Relaxed structures from a DFT study of these cases:
- tetrakis(dimethylamido)hafnium adsorbed on a full inhibitor layer of iodoethane (bound by EtI → C2H5* + I*; 2.7 per nm²) on bare Cu(111)
- the reaction Hf(NMe2)4 → C8H23HfN4* + H* (by C-H scission; Hf(NMe2)4 = tetrakis(dimethylamido)hafnium) at a full inhibitor layer of iodoethane (bound by EtI → C2H5* + I*; 2.7 per nm²) on bare Cu(111)
- the reaction [I]* + Hf(NMe2)4 → NMe2* + [I]Hf(NMe2)3 (Hf(NMe2)4 = tetrakis(dimethylamido)hafnium) at a full inhibitor layer of iodoethane (bound by EtI → C2H5* + I*; 2.7 per nm²) on bare Cu(111)
- the reaction Hf(NMe2)4 → Hf(NMe2)3* + NMe2* (Hf(NMe2)4 = tetrakis(dimethylamido)hafnium) at a full inhibitor layer of iodoethane (bound by EtI → C2H5* + I*; 2.7 per nm²) on bare Cu(111)
- tetrakis(dimethylamido)hafnium adsorbed on a full inhibitor layer of iodoethane (bound by EtI → C2H5* + I*; 2.7 per nm²), less one molecule per cell, on bare Cu(111)
- the reaction Hf(NMe2)4 → C8H23HfN4* + H* (by C-H scission; Hf(NMe2)4 = tetrakis(dimethylamido)hafnium) at a full inhibitor layer of iodoethane (bound by EtI → C2H5* + I*; 2.7 per nm²), less one molecule per cell, on bare Cu(111)
- the reaction Hf(NMe2)4 → Hf(NMe2)3* + NMe2* (Hf(NMe2)4 = tetrakis(dimethylamido)hafnium) at a full inhibitor layer of iodoethane (bound by EtI → C2H5* + I*; 2.7 per nm²), less one molecule per cell, on bare Cu(111)
- the reaction [I]* + Hf(NMe2)4 → NMe2* + [I]Hf(NMe2)3 (Hf(NMe2)4 = tetrakis(dimethylamido)hafnium) at a full inhibitor layer of iodoethane (bound by EtI → C2H5* + I*; 2.7 per nm²), less one molecule per cell, on bare Cu(111)

They can include metastable forms and reference structures, such as a clean host or a free molecule. Learned potentials proposed many of the starting structures, and made any amorphous part.

A slab (C8Cu108H21I2N), relaxed in r2SCAN+rVV10 with the first 54 atoms held:
140
Lattice="13.0813 0 0 -6.5407 11.3288 0 0 0 27.5" pbc="T T F"
Cu 2.907 0 6
Cu 7.267 0 6
Cu 11.628 0 6
Cu 0.727 1.259 6
Cu 5.087 1.259 6
Cu 9.448 1.259 6
Cu -1.454 2.518 6
Cu 2.907 2.518 6
Cu 7.267 2.518 6
Cu 0.727 3.776 6
Cu 5.087 3.776 6
Cu 9.448 3.776 6
Cu -1.454 5.035 6
Cu 2.907 5.035 6
Cu 7.267 5.035 6
Cu -3.634 6.294 6
Cu 0.727 6.294 6
Cu 5.087 6.294 6
Cu -1.454 7.553 6
Cu 2.907 7.553 6
Cu 7.267 7.553 6
Cu -3.634 8.811 6
Cu 0.727 8.811 6
Cu 5.087 8.811 6
Cu -5.814 10.07 6
Cu -1.453 10.07 6
Cu 2.907 10.07 6
Cu 1.454 0 8.055
Cu 5.814 0 8.055
Cu 10.174 0 8.055
Cu -0.727 1.259 8.055
Cu 3.634 1.259 8.055
Cu 7.994 1.259 8.055
Cu 1.454 2.518 8.055
Cu 5.814 2.518 8.055
Cu 10.174 2.518 8.055
Cu -0.727 3.776 8.055
Cu 3.634 3.776 8.055
Cu 7.994 3.776 8.055
Cu -2.907 5.035 8.055
Cu 1.454 5.035 8.055
Cu 5.814 5.035 8.055
Cu -0.727 6.294 8.055
Cu 3.634 6.294 8.055
Cu 7.994 6.294 8.055
Cu -2.907 7.553 8.055
Cu 1.454 7.553 8.055
Cu 5.814 7.553 8.055
Cu -5.087 8.811 8.055
Cu -0.727 8.811 8.055
Cu 3.634 8.811 8.055
Cu -2.907 10.07 8.055
Cu 1.454 10.07 8.055
Cu 5.814 10.07 8.055
Cu 2.182 1.234 10.109
Cu 10.893 1.238 10.085
Cu 6.536 1.27 10.129
Cu 0.01 2.517 10.083
Cu 4.341 2.483 10.107
Cu 8.704 2.475 10.149
Cu 2.171 3.763 10.082
Cu 6.548 3.757 10.113
Cu 10.892 3.759 10.062
Cu 0.014 5.02 10.136
Cu 4.331 5.026 10.086
Cu 8.695 5.017 10.104
Cu 6.545 6.241 10.112
Cu -2.188 6.271 10.072
Cu 2.162 6.282 10.115
Cu -0.007 7.539 10.091
Cu 4.331 7.538 10.091
Cu 8.716 7.551 10.107
Cu -2.202 8.808 10.134
Cu 2.177 8.81 10.134
Cu 6.541 8.79 10.088
Cu 4.347 10.048 10.09
Cu -4.373 10.054 10.083
Cu -0.009 10.052 10.108
Cu -2.191 11.307 10.105
Cu 2.159 11.311 10.115
Cu 6.504 11.285 10.124
Cu 5.037 3.77 12.033
Cu 7.268 0.016 12.117
Cu 0.666 1.223 12.064
Cu 5.03 1.267 12.145
Cu -1.422 2.532 12.074
Cu 9.523 3.772 12.066
Cu -1.453 5.021 12.109
Cu 2.876 5.002 12.148
Cu -3.627 6.29 12.097
Cu 5.069 6.27 12.099
Cu -1.504 7.525 12.1
Cu 7.242 7.49 12.107
Cu 0.717 8.806 12.141
Cu 5.105 8.759 12.087
Cu -1.466 10.021 12.148
Cu -3.683 11.284 12.148
Cu 9.491 1.252 12.175
Cu 2.842 2.482 12.166
Cu 0.765 3.747 12.22
Cu 0.675 6.284 12.164
Cu 2.942 7.533 12.17
Cu -3.7 8.826 12.221
Cu 7.244 10.014 12.171
Cu 2.945 10.072 12.171
Cu 5.053 11.306 12.205
Cu 7.265 2.533 12.273
Cu 7.275 5.035 12.278
C 2.158 3.676 13.929
N 7.261 3.793 13.851
C -4.427 10.019 13.927
C 3.528 11.254 13.921
H 5.146 3.864 14.113
H 9.547 0.869 14.175
H 2.857 2.845 14.158
H 9.364 3.72 14.202
H 2.738 4.578 14.194
H -5.49 10.224 14.161
H 2.784 10.485 14.198
H -3.922 10.968 14.188
I 1.456 7.538 14.409
I -0.694 11.311 14.376
H 12.039 0.521 14.694
C 6.075 3.864 14.703
H 0.436 2.628 14.779
C 8.413 3.76 14.752
H 0.265 4.382 14.787
H -4.483 7.998 14.763
H -2.878 8.729 14.799
H 5.183 10.114 14.771
C 0.981 3.566 14.91
C -3.945 8.938 14.907
C 4.722 11.1 14.872
H 6.074 4.781 15.308
H 8.371 2.876 15.405
H 6.022 2.999 15.38
H 8.444 4.654 15.39
H 1.348 3.603 15.943
H -4.113 9.267 15.94
H 4.395 11.205 15.913
